Relaxed structures from a DFT study of Sn on Si's site at the 30° Shockley partial in Si (Fd-3m)

They can include metastable forms and reference structures, such as a clean host or a free molecule. Learned potentials proposed many of the starting structures, and made any amorphous part.

The defect in the dipole's cell (Si575Sn, charge +2), relaxed in r2SCAN:
576
Lattice="20.5541 -18.8822 0.9265 19.5229 18.8822 -0.7957 0 0 15.3992" pbc="T T T"
Si 11.992 9.028 -0.317
Si 27.565 9.829 -0.267
Si 16.498 5.887 -0.152
Si 25.382 6.671 -0.175
Si 25.361 9.022 -0.186
Si 14.233 9.8 -0.2
Si 14.262 12.166 -0.175
Si 16.549 3.53 -0.084
Si 23.226 3.529 -0.07
Si 23.171 5.883 -0.125
Si 18.723 6.665 -0.124
Si 18.705 9.023 -0.141
Si 20.928 9.805 -0.138
Si 20.939 12.163 -0.109
Si 16.501 12.947 -0.117
Si 23.157 12.95 -0.138
Si 23.196 15.308 -0.068
Si 21.016 2.741 -0.045
Si 16.566 15.307 -0.038
Si 18.806 16.104 -0.019
Si 12.376 -0.408 0.14
Si 18.911 -0.398 0.083
Si 14.549 0.39 0.069
Si 21.117 0.385 0.063
Si 12.421 -2.776 0.266
Si 25.752 -2.753 0.26
Si 28.085 -6.667 0.407
Si 10.287 -6.032 0.434
Si 10.282 -3.724 0.434
Si 30.322 -5.847 0.51
Si 30.322 -3.459 0.455
Si 8.046 -6.721 0.551
Si 5.877 -2.768 0.665
Si 32.595 -2.725 0.827
Si 5.957 -0.388 0.842
Si 3.792 0.413 0.938
Si 39.574 -0.412 1.072
Si 37.388 0.395 1.133
Si 4.067 2.767 1.165
Si 6.334 3.532 1.242
Si 32.822 -0.383 1.276
Si 6.379 5.896 1.322
Si 33.119 3.606 1.437
Si 33.136 5.946 1.485
Si 8.627 6.648 1.521
Si 28.691 6.742 1.625
Si 28.682 9.075 1.639
Si 10.876 9.836 1.582
Si 9.187 -0.621 1.712
Si 10.949 2.696 1.68
Si 30.908 2.879 1.662
Si 13.134 5.88 1.681
Si 26.501 5.901 1.742
Si 15.357 9.025 1.737
Si 24.251 9.801 1.747
Si 13.172 3.517 1.763
Si 26.545 3.545 1.796
Si 19.84 5.881 1.81
Si 15.366 6.663 1.759
Si 22.058 6.663 1.8
Si 22.036 9.018 1.785
Si 17.588 9.805 1.781
Si 17.608 12.166 1.811
Si 24.253 12.151 1.771
Si 19.836 12.95 1.824
Si 17.677 2.744 1.863
Si 24.345 2.745 1.858
Si 19.895 3.525 1.869
Si 19.893 15.309 1.901
Si 22.116 16.107 1.878
Si 15.592 -0.398 2.042
Si 22.256 -0.402 1.987
Si 28.826 -0.383 1.958
Si 11.245 0.371 2.038
Si 17.798 0.39 2.004
Si 24.456 0.389 1.957
Si 17.972 -16.116 2.103
Si 20.194 -15.319 2.081
Si 20.175 -3.537 2.116
Si 15.724 -2.753 2.13
Si 22.392 -2.756 2.123
Si 20.245 -12.961 2.158
Si 15.824 -12.158 2.209
Si 22.473 -12.179 2.172
Si 15.823 -9.808 2.235
Si 22.489 -9.818 2.202
Si 18.039 -9.027 2.198
Si 24.721 -9.041 2.248
Si 18.015 -6.673 2.184
Si 24.709 -6.679 2.226
Si 13.57 -5.902 2.245
Si 20.232 -5.893 2.174
Si 13.524 -3.549 2.193
Si 26.899 -3.53 2.224
Si 26.94 -5.894 2.305
Si 9.169 -2.88 2.325
Si 29.124 -2.71 2.31
Si 30.889 0.615 2.259
Si 29.201 -9.853 2.405
Si 11.387 -9.06 2.352
Si 11.373 -6.723 2.372
Si 31.45 -6.665 2.466
Si 6.94 -5.951 2.495
Si 6.96 -3.613 2.542
Si 33.699 -5.911 2.661
Si 33.744 -3.545 2.737
Si 7.26 0.371 2.693
Si 36.013 -2.778 2.814
Si 2.73 -0.406 2.857
Si 0.541 0.399 2.914
Si 36.295 -0.424 3.037
Si 34.126 0.379 3.126
Si 7.479 2.709 3.151
Si 34.202 2.76 3.313
Si 32.029 6.716 3.429
Si 9.748 3.436 3.537
Si 9.753 5.826 3.479
Si 29.787 6.03 3.548
Si 11.992 9.028 3.534
Si 29.793 3.72 3.551
Si 11.988 6.648 3.579
Si 14.23 9.809 3.649
Si 27.576 9.825 3.588
Si 14.315 2.738 3.729
Si 27.653 2.769 3.72
Si 16.493 5.881 3.7
Si 23.178 5.884 3.724
Si 18.719 6.663 3.727
Si 25.389 6.677 3.674
Si 18.705 9.022 3.709
Si 25.365 9.028 3.664
Si 20.928 9.806 3.712
Si 14.253 12.178 3.673
Si 20.945 12.165 3.739
Si 16.494 12.95 3.736
Si 23.167 12.951 3.711
Si 21.022 2.742 3.803
Si 16.542 3.523 3.768
Si 23.231 3.529 3.779
Si 16.551 15.31 3.816
Si 23.219 15.311 3.777
Si 18.789 16.104 3.834
Si 18.945 -0.396 3.923
Si 25.522 -0.401 3.919
Si 14.436 0.387 3.95
Si 21.147 0.387 3.905
Si 27.697 0.4 3.852
Si 21.282 -16.115 4.001
Si 16.885 -15.317 4.047
Si 23.521 -15.32 4.022
Si 19.054 -2.751 4.03
Si 12.223 -0.426 4.047
Si 16.92 -12.959 4.118
Si 23.58 -12.96 4.101
Si 19.139 -12.173 4.09
Si 19.147 -9.815 4.12
Si 21.371 -9.035 4.123
Si 21.351 -6.676 4.108
Si 16.902 -5.893 4.109
Si 23.577 -5.9 4.136
Si 16.845 -3.539 4.055
Si 23.524 -3.542 4.07
Si 12.414 -2.771 4.123
Si 25.744 -2.748 4.112
Si 25.821 -12.186 4.164
Si 12.508 -9.834 4.247
Si 25.846 -9.818 4.186
Si 14.713 -9.029 4.168
Si 14.691 -6.679 4.158
Si 28.086 -9.04 4.303
Si 28.093 -6.661 4.255
Si 10.243 -5.91 4.292
Si 10.223 -3.55 4.298
Si 30.345 -3.456 4.293
Si 8.041 -6.714 4.407
Si 30.332 -5.844 4.353
Si 5.92 -2.787 4.507
Si 6.141 -0.426 4.63
Si 32.63 -2.739 4.658
Si 3.935 0.395 4.742
Si 30.936 0.611 4.723
Si 32.99 -0.409 5.023
Si 39.503 -0.41 4.951
Si 37.309 0.394 5.017
Si 4.088 2.758 5.005
Si 6.349 3.523 5.076
Si 6.388 5.891 5.162
Si 33.136 3.61 5.257
Si 33.141 5.948 5.33
Si 30.933 2.865 5.38
Si 8.633 6.647 5.366
Si 10.875 9.84 5.431
Si 10.921 2.683 5.546
Si 13.125 5.87 5.534
Si 28.693 6.731 5.506
Si 28.684 9.067 5.503
Si 13.157 3.502 5.617
Si 26.541 3.547 5.643
Si 26.497 5.901 5.596
Si 15.36 6.657 5.608
Si 22.058 6.664 5.647
Si 15.355 9.02 5.582
Si 22.035 9.018 5.634
Si 17.587 9.801 5.63
Si 24.25 9.798 5.598
Si 24.248 12.148 5.627
Si 28.988 -0.36 5.702
Si 17.681 2.745 5.71
Si 24.342 2.745 5.712
Si 19.898 3.527 5.717
Si 19.841 5.882 5.658
Si 17.611 12.162 5.656
Si 19.839 12.95 5.67
Si 19.899 15.309 5.741
Si 22.124 16.109 5.717
Si 15.625 -0.399 5.848
Si 17.821 0.392 5.827
Si 24.434 0.39 5.834
Si 20.184 -15.319 5.936
Si 22.239 -0.403 5.856
Si 17.959 -16.118 5.96
Si 20.24 -12.96 6.01
Si 22.469 -12.174 6.024
Si 18.04 -9.027 6.049
Si 18.014 -6.672 6.037
Si 20.231 -5.893 6.026
Si 13.53 -3.554 6.042
Si 20.173 -3.537 5.968
Si 15.728 -2.754 5.971
Si 22.39 -2.756 5.975
Si 11.089 0.352 5.987
Si 15.828 -12.156 6.055
Si 15.824 -9.806 6.085
Si 22.49 -9.813 6.052
Si 24.723 -9.034 6.099
Si 24.717 -6.67 6.075
Si 13.575 -5.907 6.087
Si 26.919 -3.512 6.069
Si 29.157 -2.693 6.141
Si 11.387 -9.066 6.176
Si 11.377 -6.729 6.172
Si 26.951 -5.88 6.151
Si 29.203 -9.853 6.253
Si 31.446 -6.66 6.319
Si 9.143 -2.869 6.303
Si 6.932 -5.95 6.352
Si 6.942 -3.614 6.423
Si 33.693 -5.906 6.518
Si 33.736 -3.538 6.601
Si 2.79 -0.405 6.65
Si 7.094 0.4 6.646
Si 35.998 -2.771 6.673
Si 0.597 0.399 6.716
Si 36.174 -0.407 6.926
Si 9.143 -0.617 6.958
Si 33.971 0.414 7.026
Si 7.45 2.728 7.021
Si 34.164 2.777 7.169
Si 9.746 5.832 7.332
Si 32.031 6.717 7.275
Si 9.733 3.445 7.394
Si 29.846 3.563 7.375
Si 29.825 5.919 7.384
Si 11.983 6.649 7.43
Si 11.991 9.029 7.382
Si 27.564 9.833 7.431
Si 16.497 5.888 7.549
Si 25.382 6.67 7.526
Si 25.361 9.021 7.514
Si 14.233 9.802 7.495
Si 14.261 12.167 7.514
Si 27.833 0.415 7.633
Si 14.328 2.738 7.575
Si 27.66 2.764 7.56
Si 16.548 3.531 7.616
Si 23.227 3.529 7.63
Si 23.171 5.884 7.574
Si 18.723 6.666 7.576
Si 18.704 9.024 7.56
Si 20.928 9.805 7.563
Si 20.938 12.164 7.592
Si 16.501 12.948 7.58
Si 23.156 12.951 7.563
Si 23.195 15.308 7.632
Si 25.622 -0.397 7.729
Si 21.017 2.741 7.654
Si 16.564 15.308 7.657
Si 18.804 16.105 7.677
Si 21.293 -16.115 7.843
Si 12.375 -0.408 7.841
Si 18.908 -0.398 7.782
Si 14.547 0.391 7.77
Si 21.112 0.385 7.761
Si 16.864 -15.32 7.901
Si 23.531 -15.322 7.861
Si 23.586 -12.962 7.944
Si 19.134 -12.175 7.942
Si 16.837 -3.536 7.906
Si 23.531 -3.536 7.916
Si 19.047 -2.752 7.881
Si 16.912 -12.96 7.969
Si 25.827 -12.192 8.008
Si 19.148 -9.816 7.97
Si 25.848 -9.822 8.033
Si 14.708 -9.033 8.019
Si 21.372 -9.034 7.974
Si 14.681 -6.682 8.011
Si 21.356 -6.674 7.956
Si 16.893 -5.892 7.96
Si 23.583 -5.895 7.984
Si 12.421 -2.775 7.966
Si 25.758 -2.747 7.955
Si 12.493 -9.818 8.097
Si 28.09 -6.66 8.105
Si 10.287 -6.032 8.134
Si 10.282 -3.723 8.134
Si 30.332 -3.448 8.148
Si 28.086 -9.041 8.151
Si 30.325 -5.839 8.206
Si 8.045 -6.718 8.251
Si 5.876 -2.767 8.366
Si 32.607 -2.73 8.526
Si 5.956 -0.387 8.543
Si 3.79 0.414 8.638
Si 39.571 -0.41 8.759
Si 37.384 0.396 8.808
Si 32.849 -0.39 8.949
Si 4.067 2.767 8.864
Si 6.334 3.533 8.941
Si 6.379 5.897 9.021
Si 33.119 3.606 9.133
Si 33.136 5.946 9.184
Si 8.627 6.649 9.22
Si 30.905 2.887 9.337
Si 28.696 6.732 9.304
Si 28.684 9.068 9.328
Si 10.875 9.839 9.281
Si 9.186 -0.621 9.414
Si 10.949 2.697 9.38
Si 13.134 5.881 9.38
Si 26.505 5.895 9.439
Si 15.356 9.028 9.435
Si 24.252 9.8 9.447
Si 13.172 3.518 9.463
Si 26.554 3.538 9.495
Si 19.84 5.881 9.51
Si 15.365 6.665 9.458
Si 22.058 6.663 9.5
Si 22.036 9.018 9.485
Si 17.587 9.807 9.481
Si 17.606 12.168 9.51
Si 24.253 12.151 9.471
Si 19.834 12.952 9.524
Si 28.826 -0.385 9.63
Si 24.465 0.388 9.635
Si 17.677 2.744 9.563
Si 24.35 2.744 9.554
Si 19.895 3.525 9.569
Si 19.889 15.311 9.6
Si 22.113 16.108 9.578
Si 15.592 -0.398 9.742
Si 22.262 -0.402 9.676
Si 11.245 0.372 9.738
Si 17.799 0.39 9.705
Si 17.968 -16.116 9.801
Si 20.191 -15.32 9.779
Si 20.176 -3.536 9.814
Si 15.724 -2.753 9.829
Si 22.394 -2.756 9.819
Si 30.899 0.61 9.818
Si 20.245 -12.961 9.856
Si 15.824 -12.158 9.908
Si 22.473 -12.178 9.871
Si 15.823 -9.808 9.934
Si 22.49 -9.817 9.901
Si 18.039 -9.027 9.896
Si 24.722 -9.04 9.947
Si 18.015 -6.672 9.882
Si 24.711 -6.677 9.925
Si 13.57 -5.903 9.944
Si 20.233 -5.892 9.872
Si 13.524 -3.55 9.893
Si 26.903 -3.527 9.921
Si 11.388 -9.062 10.049
Si 26.942 -5.891 10.004
Si 9.169 -2.88 10.025
Si 29.129 -2.706 10.003
Si 29.201 -9.852 10.103
Si 11.374 -6.724 10.07
Si 31.449 -6.661 10.165
Si 6.94 -5.952 10.195
Si 6.96 -3.613 10.242
Si 33.703 -5.923 10.355
Si 33.757 -3.564 10.43
Si 7.258 0.371 10.393
Si 36.018 -2.777 10.512
Si 2.723 -0.405 10.555
Si 0.532 0.399 10.61
Si 36.318 -0.422 10.719
Si 34.155 0.378 10.803
Si 7.479 2.71 10.851
Si 34.194 2.76 11.016
Si 32.029 6.716 11.128
Si 9.748 3.436 11.237
Si 29.79 3.73 11.237
Si 9.752 5.826 11.178
Si 29.782 6.037 11.235
Si 11.991 9.029 11.233
Si 11.987 6.649 11.279
Si 14.23 9.808 11.35
Si 27.58 9.817 11.282
Si 14.315 2.738 11.428
Si 27.658 2.759 11.425
Si 16.492 5.883 11.399
Si 23.181 5.882 11.422
Si 18.719 6.663 11.426
Si 25.393 6.674 11.371
Si 18.704 9.023 11.408
Si 25.367 9.026 11.362
Si 20.928 9.806 11.411
Si 14.253 12.177 11.375
Si 20.944 12.166 11.439
Si 16.493 12.951 11.437
Si 23.166 12.952 11.41
Si 27.682 0.384 11.539
Si 21.025 2.742 11.502
Si 16.542 3.524 11.468
Si 23.235 3.526 11.477
Si 16.55 15.312 11.519
Si 23.217 15.311 11.477
Si 18.788 16.105 11.535
Si 18.951 -0.396 11.62
Si 25.507 -0.405 11.604
Si 14.437 0.387 11.65
Si 21.156 0.387 11.6
Si 21.279 -16.115 11.7
Si 16.879 -15.318 11.747
Si 23.519 -15.32 11.721
Si 19.056 -2.751 11.729
Si 12.224 -0.426 11.747
Si 16.92 -12.958 11.817
Si 23.579 -12.96 11.8
Si 19.139 -12.174 11.789
Si 19.147 -9.815 11.819
Si 21.371 -9.036 11.822
Si 21.35 -6.677 11.806
Si 16.903 -5.892 11.808
Si 23.575 -5.903 11.834
Si 16.847 -3.538 11.754
Si 23.521 -3.545 11.766
Si 12.414 -2.772 11.823
Si 25.742 -2.754 11.808
Si 25.82 -12.187 11.863
Si 12.509 -9.833 11.946
Si 25.845 -9.819 11.885
Si 14.715 -9.028 11.867
Si 14.692 -6.678 11.857
Si 28.086 -9.041 12.001
Si 28.093 -6.661 11.955
Si 10.244 -5.912 11.991
Si 10.223 -3.551 11.997
Si 30.344 -3.446 11.996
Si 8.043 -6.72 12.104
Si 30.332 -5.838 12.054
Si 5.918 -2.787 12.207
Si 6.136 -0.426 12.33
Si 32.656 -2.783 12.361
Si 3.928 0.395 12.441
Sn 30.952 0.58 12.474
Si 33.188 -0.508 12.732
Si 39.499 -0.409 12.653
Si 37.303 0.393 12.721
Si 4.087 2.758 12.704
Si 6.348 3.523 12.775
Si 6.387 5.89 12.862
Si 33.155 3.645 12.966
Si 33.159 5.975 13.032
Si 30.931 3.025 13.122
Si 8.632 6.647 13.065
Si 10.874 9.84 13.131
Si 10.921 2.683 13.245
Si 13.125 5.87 13.233
Si 28.696 6.726 13.206
Si 28.685 9.063 13.203
Si 13.157 3.502 13.317
Si 26.541 3.546 13.342
Si 26.499 5.9 13.295
Si 15.359 6.658 13.309
Si 22.06 6.662 13.345
Si 15.354 9.021 13.284
Si 22.036 9.017 13.333
Si 17.587 9.802 13.33
Si 24.251 9.797 13.296
Si 24.249 12.148 13.325
Si 17.682 2.745 13.409
Si 24.343 2.744 13.412
Si 19.899 3.525 13.415
Si 19.843 5.882 13.356
Si 17.61 12.163 13.357
Si 19.839 12.95 13.37
Si 19.898 15.309 13.442
Si 22.124 16.109 13.417
Si 15.628 -0.399 13.547
Si 28.83 -0.441 13.461
Si 17.825 0.392 13.526
Si 24.44 0.388 13.534
Si 20.182 -15.321 13.636
Si 22.243 -0.402 13.556
Si 17.956 -16.12 13.66
Si 20.237 -12.963 13.71
Si 22.466 -12.179 13.724
Si 18.046 -9.02 13.748
Si 18.017 -6.667 13.737
Si 20.234 -5.89 13.726
Si 13.531 -3.554 13.741
Si 20.175 -3.535 13.667
Si 15.73 -2.754 13.671
Si 22.392 -2.756 13.674
Si 11.089 0.352 13.686
Si 15.842 -12.138 13.755
Si 15.831 -9.793 13.785
Si 22.485 -9.819 13.752
Si 24.717 -9.045 13.799
Si 24.704 -6.685 13.774
Si 13.575 -5.907 13.786
Si 26.893 -3.547 13.77
Si 11.388 -9.066 13.875
Si 11.377 -6.729 13.871
Si 26.935 -5.906 13.852
Si 29.122 -2.746 13.853
Si 29.202 -9.854 13.953
Si 31.445 -6.66 14.02
Si 6.934 -5.954 14.049
Si 9.143 -2.87 14.002
Si 6.943 -3.617 14.121
Si 33.695 -5.917 14.228
Si 33.741 -3.553 14.317
Si 7.093 0.4 14.345
Si 36 -2.771 14.38
Si 2.785 -0.404 14.351
Si 0.591 0.399 14.421
Si 9.142 -0.618 14.656
Si 36.193 -0.409 14.652
Si 7.45 2.728 14.72
Si 33.993 0.408 14.76
Si 34.165 2.778 14.871
Si 9.745 5.831 15.032
Si 32.032 6.722 14.978
Si 9.733 3.444 15.093
Si 29.831 3.594 15.121
Si 29.818 5.943 15.108
Si 11.983 6.649 15.13
Si 14.328 2.738 15.274
Si 27.652 2.768 15.264
Si 27.795 0.417 15.381
Si 21.292 -16.115 15.543
Si 25.597 -0.401 15.453
Si 16.866 -15.32 15.602
Si 23.53 -15.323 15.561
Si 23.584 -12.963 15.644
Si 19.135 -12.176 15.642
Si 16.839 -3.535 15.606
Si 23.526 -3.54 15.618
Si 19.048 -2.752 15.581
Si 16.913 -12.959 15.67
Si 25.826 -12.194 15.708
Si 19.148 -9.816 15.67
Si 25.845 -9.826 15.734
Si 14.709 -9.03 15.72
Si 21.371 -9.035 15.674
Si 14.682 -6.679 15.711
Si 21.354 -6.676 15.657
Si 16.894 -5.89 15.66
Si 23.58 -5.899 15.685
Si 12.494 -9.814 15.798
Si 28.084 -9.046 15.852
